Relaxed surfaces of GdSeI (Pmmn)

Miller indices refer to the conventional cell with roughly a = 4.3 Å, b = 5.7 Å, c = 9.1 Å. A slab's termination, or an adsorbate's site, needn't be the most stable one. Unless it was free, the lattice is the bulk crystal's, which may come from another functional.

A (001) slab (8 Gd, 8 I and 8 Se atoms), relaxed in r2SCAN+rVV10:
24
Lattice="7.1113 0 0 -1.9541 6.8375 0 0 0 30.9105" pbc="T T F"
I 1.778 0 7.652
I 4.356 3.419 7.652
Gd 3.067 1.709 9.843
Gd -1.466 5.128 9.843
Se 5.333 0 10.221
Se 0.801 3.419 10.221
Se 1.778 0 11.783
Se 4.356 3.419 11.783
Gd -0.489 1.709 12.155
Gd 2.09 5.128 12.155
I 5.333 0 14.34
I 0.801 3.419 14.34
I 1.778 0 16.571
I 4.356 3.419 16.571
Gd 3.067 1.709 18.755
Gd -1.466 5.128 18.755
Se 5.333 0 19.128
Se 0.801 3.419 19.128
Se 1.778 0 20.689
Se 4.356 3.419 20.689
Gd -0.489 1.709 21.068
Gd 2.09 5.128 21.068
I 5.333 0 23.259
I 0.801 3.419 23.259
